Relaxed structures: P6/mmm LaCu2(0001) on Pm-3m ScPt3(111)

7 cells of LaCu2(0001) on 4 of ScPt3(111), with [1-540] along [10-1]; the film is strained by −0.8% and −0.8% in the plane and +1.5% along its normal. The learned potential PET-MAD placed the film on the substrate, for up to three pairs of terminations. DFT then relaxed up to 6 Å on each side of the interface, with the rest of the substrate held and the rest of the film rigid, and the same atoms of each slab alone.

The interface (42 Cu, 21 La, 72 Pt and 24 Sc atoms), relaxed in r2SCAN+rVV10:
159
Lattice="11.2386 0 0 -5.6193 9.7329 0 0 0 36" pbc="T T F"
Sc 2.806 1.625 6.548
Sc 8.425 1.625 6.548
Sc -0.004 6.492 6.548
Sc 5.616 6.492 6.548
Pt -0.002 1.657 6.578
Pt 5.617 1.657 6.578
Pt -1.38 4.043 6.577
Pt 1.377 4.044 6.577
Pt 4.24 4.043 6.577
Pt 6.996 4.044 6.577
Pt -2.812 6.524 6.578
Pt 2.807 6.524 6.578
Pt -4.189 8.909 6.577
Pt -1.433 8.911 6.577
Pt 1.43 8.909 6.577
Pt 4.186 8.911 6.577
Sc -0.001 3.246 8.819
Sc 5.618 3.246 8.819
Sc -2.811 8.113 8.819
Sc 2.808 8.113 8.819
Pt 1.407 0.816 8.858
Pt 4.212 0.815 8.857
Pt 7.026 0.816 8.858
Pt 9.831 0.815 8.857
Pt 2.809 3.245 8.857
Pt 8.428 3.245 8.857
Pt -1.403 5.683 8.858
Pt 1.402 5.682 8.857
Pt 4.216 5.683 8.858
Pt 7.021 5.682 8.857
Pt -0.001 8.111 8.857
Pt 5.619 8.111 8.857
Sc 0 0 11.129
Pt 2.81 0 11.129
Sc 5.619 0 11.129
Pt 8.429 0 11.129
Pt -1.405 2.433 11.129
Pt 1.405 2.433 11.129
Pt 4.215 2.433 11.129
Pt 7.024 2.433 11.129
Sc -2.81 4.866 11.129
Pt 0 4.866 11.129
Sc 2.81 4.866 11.129
Pt 5.619 4.866 11.129
Pt -4.214 7.3 11.129
Pt -1.405 7.3 11.129
Pt 1.405 7.3 11.129
Pt 4.215 7.3 11.129
Pt 0 1.622 13.423
Sc 2.81 1.622 13.423
Pt 5.619 1.622 13.423
Sc 8.429 1.622 13.423
Pt -1.405 4.055 13.423
Pt 1.405 4.055 13.423
Pt 4.215 4.055 13.423
Pt 7.024 4.055 13.423
Pt -2.81 6.489 13.423
Sc 0 6.489 13.423
Pt 2.81 6.489 13.423
Sc 5.619 6.489 13.423
Pt -4.215 8.922 13.423
Pt -1.405 8.922 13.423
Pt 1.405 8.922 13.423
Pt 4.215 8.922 13.423
Pt 1.418 0.802 15.705
Pt 4.214 0.818 15.704
Pt 7.045 0.834 15.722
Pt 9.831 0.819 15.712
Pt 2.821 3.245 15.696
Pt 8.418 3.218 15.721
Sc 0.008 3.257 15.733
Pt -1.393 5.665 15.688
Pt 1.391 5.672 15.725
Pt 4.219 5.669 15.691
Pt 7.005 5.681 15.701
Pt 0.016 8.101 15.685
Sc 2.797 8.116 15.723
Pt 5.631 8.11 15.691
Sc 5.645 3.221 15.808
Sc -2.816 8.12 15.752
Sc 8.402 4.903 17.833
Sc 0.017 9.709 17.845
Sc 2.818 4.89 17.919
Pt 4.221 7.304 17.929
Sc 5.6 9.712 17.919
Pt 8.462 0.017 18.032
Pt 1.394 2.425 17.96
Pt 4.145 2.409 18.022
Pt -1.379 2.459 18.002
Pt 5.567 4.887 18.031
Pt -1.396 7.304 17.96
Pt 2.815 0.018 18.106
Pt -0.016 4.875 18.121
Pt -4.209 7.294 18.078
Pt 1.374 7.305 18.063
Pt 7.025 2.438 18.74
Cu 5.01 1.087 20.104
Cu 9.214 1.405 20.121
Cu 0.446 1.579 20.127
Cu 2.258 3.359 20.14
Cu 4.776 3.508 20.106
Cu -2.206 3.82 20.08
Cu -1.153 6.074 20.138
Cu 5.456 6.993 20.091
Cu 2.944 7.664 20.053
Cu -1.697 8.558 20.123
Cu -4.17 8.922 20.136
Cu 7.223 0.042 20.182
Cu 6.793 4.818 20.183
Cu 1.351 5.728 20.153
La 6.995 2.451 21.982
La -0.15 3.803 22.01
La 3.792 5.343 22.032
La -3.345 6.673 22.033
La 4.598 9.298 22.025
La 2.925 1.108 22.053
La 0.507 7.968 22.065
Cu 7.788 0.132 23.966
Cu 5.385 0.619 23.981
Cu 0.568 1.52 23.98
Cu 9.409 1.977 23.951
Cu 4.596 2.941 23.958
Cu 2.193 3.391 23.982
Cu 8.624 4.294 23.961
Cu 6.227 4.781 23.956
Cu 1.378 5.694 23.988
Cu -1.018 6.146 23.997
Cu 5.411 7.087 24.012
Cu 2.982 7.552 24.013
Cu -1.833 8.487 23.997
Cu -4.232 8.947 23.987
La 2.989 1.063 25.91
La 7.003 2.454 25.91
La -0.222 3.844 25.91
La 3.792 5.235 25.91
La -3.433 6.625 25.91
La 0.581 8.016 25.91
La 4.595 9.406 25.91
Cu 7.816 0.14 27.897
Cu 5.408 0.603 27.892
Cu 0.591 1.531 27.897
Cu 9.422 1.994 27.892
Cu 4.605 2.921 27.897
Cu 2.197 3.384 27.892
Cu 8.619 4.311 27.897
Cu 6.211 4.775 27.892
Cu 1.394 5.702 27.897
Cu -1.014 6.165 27.892
Cu 5.408 7.092 27.897
Cu 3 7.555 27.892
Cu -1.817 8.483 27.897
Cu -4.225 8.946 27.892
La 2.999 1.065 29.555
La 7.013 2.455 29.555
La -0.212 3.846 29.555
La 3.801 5.236 29.555
La -3.423 6.627 29.555
La 0.59 8.017 29.555
La 4.604 9.407 29.555

The strained slab of P6/mmm LaCu2(0001) alone (42 Cu and 21 La atoms), relaxed in r2SCAN+rVV10:
63
Lattice="11.2386 0 0 -5.6193 9.7329 0 0 0 22.4" pbc="T T F"
Cu 7.805 0.138 6.477
Cu 5.4 0.606 6.476
Cu 0.58 1.529 6.477
Cu 9.413 1.996 6.477
Cu 4.594 2.919 6.476
Cu 2.189 3.387 6.478
Cu 8.608 4.31 6.477
Cu 6.203 4.777 6.475
Cu 1.383 5.7 6.48
Cu -1.022 6.168 6.477
Cu 5.397 7.091 6.477
Cu 2.992 7.558 6.478
Cu -1.828 8.481 6.478
Cu -4.233 8.949 6.479
La 2.991 1.067 8.294
La 7.003 2.456 8.294
La -0.222 3.846 8.294
La 3.795 5.237 8.294
La -3.432 6.626 8.294
La 0.582 8.019 8.295
La 4.595 9.409 8.294
Cu 7.806 0.136 10.272
Cu 5.401 0.604 10.272
Cu 0.581 1.527 10.271
Cu 9.415 1.994 10.272
Cu 4.595 2.917 10.272
Cu 2.19 3.385 10.271
Cu 8.609 4.308 10.271
Cu 6.204 4.775 10.273
Cu 1.384 5.698 10.269
Cu -1.021 6.165 10.272
Cu 5.398 7.089 10.271
Cu 2.993 7.555 10.271
Cu -1.827 8.479 10.271
Cu -4.232 8.946 10.27
La 2.991 1.063 12.206
La 7.005 2.453 12.206
La -0.22 3.843 12.206
La 3.794 5.234 12.206
La -3.431 6.624 12.206
La 0.583 8.015 12.206
La 4.597 9.405 12.206
Cu 7.818 0.139 14.193
Cu 5.41 0.602 14.189
Cu 0.593 1.53 14.193
Cu 9.424 1.993 14.189
Cu 4.607 2.92 14.193
Cu 2.199 3.383 14.189
Cu 8.62 4.311 14.193
Cu 6.213 4.774 14.189
Cu 1.396 5.701 14.193
Cu -1.012 6.164 14.189
Cu 5.409 7.091 14.193
Cu 3.002 7.554 14.189
Cu -1.815 8.482 14.193
Cu -4.223 8.945 14.189
La 3.001 1.064 15.851
La 7.014 2.454 15.851
La -0.211 3.845 15.851
La 3.803 5.235 15.851
La -3.421 6.626 15.851
La 0.592 8.016 15.851
La 4.606 9.406 15.851

The interface (42 Cu, 21 La, 72 Pt and 24 Sc atoms), relaxed in r2SCAN+rVV10:
159
Lattice="11.2386 0 0 -5.6193 9.7329 0 0 0 38.4" pbc="T T F"
Sc 2.806 1.625 7.429
Sc 8.425 1.625 7.429
Sc -0.004 6.492 7.429
Sc 5.616 6.492 7.429
Pt -0.002 1.657 7.459
Pt 5.617 1.657 7.459
Pt -1.38 4.043 7.457
Pt 1.377 4.044 7.458
Pt 4.24 4.043 7.457
Pt 6.996 4.044 7.458
Pt -2.812 6.524 7.459
Pt 2.807 6.524 7.459
Pt -4.189 8.909 7.457
Pt -1.433 8.911 7.458
Pt 1.43 8.909 7.457
Pt 4.186 8.911 7.458
Pt 1.407 0.816 9.738
Pt 4.212 0.815 9.737
Pt 7.026 0.816 9.738
Pt 9.831 0.815 9.737
Sc -0.001 3.246 9.7
Pt 2.809 3.245 9.737
Sc 5.618 3.246 9.7
Pt 8.428 3.245 9.737
Pt -1.403 5.683 9.738
Pt 1.402 5.682 9.737
Pt 4.216 5.683 9.738
Pt 7.021 5.682 9.737
Sc -2.811 8.113 9.7
Pt -0.001 8.111 9.737
Sc 2.808 8.113 9.7
Pt 5.619 8.111 9.737
Sc 0 0 12.01
Pt 2.81 0 12.01
Sc 5.619 0 12.01
Pt 8.429 0 12.01
Pt -1.405 2.433 12.01
Pt 1.405 2.433 12.01
Pt 4.215 2.433 12.01
Pt 7.024 2.433 12.01
Sc -2.81 4.866 12.01
Pt 0 4.866 12.01
Sc 2.81 4.866 12.01
Pt 5.619 4.866 12.01
Pt -4.214 7.3 12.01
Pt -1.405 7.3 12.01
Pt 1.405 7.3 12.01
Pt 4.215 7.3 12.01
Pt 0 1.622 14.304
Sc 2.81 1.622 14.304
Pt 5.619 1.622 14.304
Sc 8.429 1.622 14.304
Pt -1.405 4.055 14.304
Pt 1.405 4.055 14.304
Pt 4.215 4.055 14.304
Pt 7.024 4.055 14.304
Pt -2.81 6.489 14.304
Sc 0 6.489 14.304
Pt 2.81 6.489 14.304
Sc 5.619 6.489 14.304
Pt -4.215 8.922 14.304
Pt -1.405 8.922 14.304
Pt 1.405 8.922 14.304
Pt 4.215 8.922 14.304
Pt 1.401 0.831 16.605
Pt 4.208 0.835 16.601
Pt 7.022 0.812 16.562
Pt 9.83 0.809 16.557
Pt 2.801 3.219 16.59
Pt 8.434 3.243 16.565
Pt -1.382 5.67 16.599
Pt 1.383 5.694 16.589
Pt 4.24 5.684 16.592
Pt 7.005 5.661 16.604
Sc -2.81 8.111 16.565
Pt 0.022 8.103 16.603
Pt 5.6 8.091 16.603
Sc 5.603 3.244 16.683
Sc 0.007 3.258 16.685
Sc 2.817 8.093 16.684
Sc 2.808 4.866 18.627
Sc 5.605 9.728 18.747
Sc 5.622 0.017 18.752
Sc -2.806 4.859 18.753
Pt 8.426 0.022 18.891
Pt 7.046 2.424 18.899
Pt 9.813 2.415 18.903
Pt -4.184 7.316 18.874
Pt -1.438 7.318 18.872
Pt -2.811 9.697 18.886
Pt 4.145 2.399 19.12
Pt 1.371 2.454 19.119
Pt 5.613 4.836 19.129
Pt 0.003 4.944 19.141
Pt 1.431 7.319 19.126
Pt 4.267 7.262 19.15
La 2.265 0.871 21.419
La 5.996 2.467 21.448
La 6.54 6.474 21.421
La -0.464 7.354 21.418
La -0.947 3.332 21.462
La 3.316 8.921 21.462
La 2.775 4.924 21.654
Cu 4.417 0.258 23.4
Cu -0.404 1.156 23.429
Cu 8.399 1.65 23.437
Cu 7.618 4.004 23.421
Cu -2.067 5.807 23.407
Cu -2.84 8.151 23.421
Cu 5.987 8.637 23.41
Cu 1.128 9.537 23.406
Cu 3.66 2.614 23.543
Cu 5.202 4.53 23.549
Cu 0.345 5.279 23.547
Cu 4.325 6.819 23.543
Cu 1.89 7.185 23.544
Cu 1.243 2.989 23.555
La 1.993 0.706 25.386
La 6.011 2.123 25.384
La -1.262 3.479 25.386
La 6.806 6.311 25.383
La -0.461 7.678 25.371
La 3.564 9.091 25.386
La 2.775 4.902 25.475
Cu 4.383 0.263 27.317
Cu -0.434 1.19 27.321
Cu 8.396 1.653 27.317
Cu 3.58 2.581 27.321
Cu 1.172 3.043 27.317
Cu 7.594 3.971 27.321
Cu 5.186 4.434 27.317
Cu 0.369 5.362 27.321
Cu -2.039 5.824 27.317
Cu 4.383 6.752 27.321
Cu 1.974 7.215 27.317
Cu -2.842 8.142 27.321
Cu 5.988 8.605 27.317
Cu 1.172 9.533 27.321
La 1.981 0.729 29.265
La 5.995 2.119 29.265
La -1.23 3.509 29.265
La 2.784 4.9 29.265
La 6.798 6.29 29.265
La -0.427 7.681 29.265
La 3.587 9.071 29.265
Cu 4.389 0.268 31.057
Cu -0.428 1.196 31.057
Cu 8.403 1.659 31.057
Cu 3.586 2.586 31.057
Cu 1.178 3.049 31.057
Cu 7.599 3.976 31.057
Cu 5.192 4.439 31.057
Cu 0.375 5.367 31.057
Cu -2.033 5.83 31.057
Cu 4.388 6.757 31.057
Cu 1.981 7.22 31.057
Cu -2.836 8.148 31.057
Cu 5.995 8.611 31.057
Cu 1.177 9.538 31.057

The strained slab of P6/mmm LaCu2(0001) alone (42 Cu and 21 La atoms), relaxed in r2SCAN+rVV10:
63
Lattice="11.2386 0 0 -5.6193 9.7329 0 0 0 22.4" pbc="T T F"
La 1.962 0.732 6.474
La 5.976 2.123 6.474
La -1.249 3.513 6.474
La 2.765 4.903 6.474
La 6.779 6.294 6.474
La -0.446 7.684 6.474
La 3.568 9.075 6.474
Cu 4.369 0.27 8.177
Cu -0.447 1.195 8.177
Cu 8.383 1.66 8.177
Cu 3.567 2.585 8.177
Cu 1.158 3.051 8.177
Cu 7.581 3.975 8.177
Cu 5.172 4.441 8.177
Cu 0.356 5.366 8.177
Cu -2.053 5.831 8.177
Cu 4.37 6.756 8.177
Cu 1.961 7.222 8.177
Cu -2.855 8.146 8.177
Cu 5.975 8.612 8.177
Cu 1.159 9.537 8.177
La 1.959 0.733 10.141
La 5.973 2.123 10.141
La -1.252 3.513 10.141
La 2.762 4.904 10.141
La 6.776 6.294 10.141
La -0.449 7.685 10.141
La 3.565 9.075 10.141
Cu 4.372 0.271 12.106
Cu -0.445 1.199 12.11
Cu 8.385 1.662 12.106
Cu 3.569 2.589 12.11
Cu 1.161 3.052 12.106
Cu 7.583 3.98 12.11
Cu 5.174 4.442 12.106
Cu 0.358 5.37 12.11
Cu -2.05 5.833 12.106
Cu 4.372 6.761 12.11
Cu 1.963 7.223 12.106
Cu -2.853 8.151 12.11
Cu 5.977 8.614 12.106
Cu 1.161 9.541 12.11
La 1.97 0.737 14.055
La 5.984 2.127 14.055
La -1.241 3.518 14.055
La 2.773 4.908 14.055
La 6.787 6.299 14.055
La -0.438 7.689 14.055
La 3.576 9.079 14.055
Cu 4.378 0.277 15.846
Cu -0.439 1.204 15.846
Cu 8.392 1.667 15.846
Cu 3.575 2.594 15.846
Cu 1.167 3.058 15.846
Cu 7.588 3.985 15.846
Cu 5.181 4.448 15.846
Cu 0.363 5.375 15.846
Cu -2.044 5.838 15.846
Cu 4.377 6.766 15.846
Cu 1.97 7.229 15.846
Cu -2.848 8.156 15.846
Cu 5.984 8.619 15.846
Cu 1.166 9.546 15.846
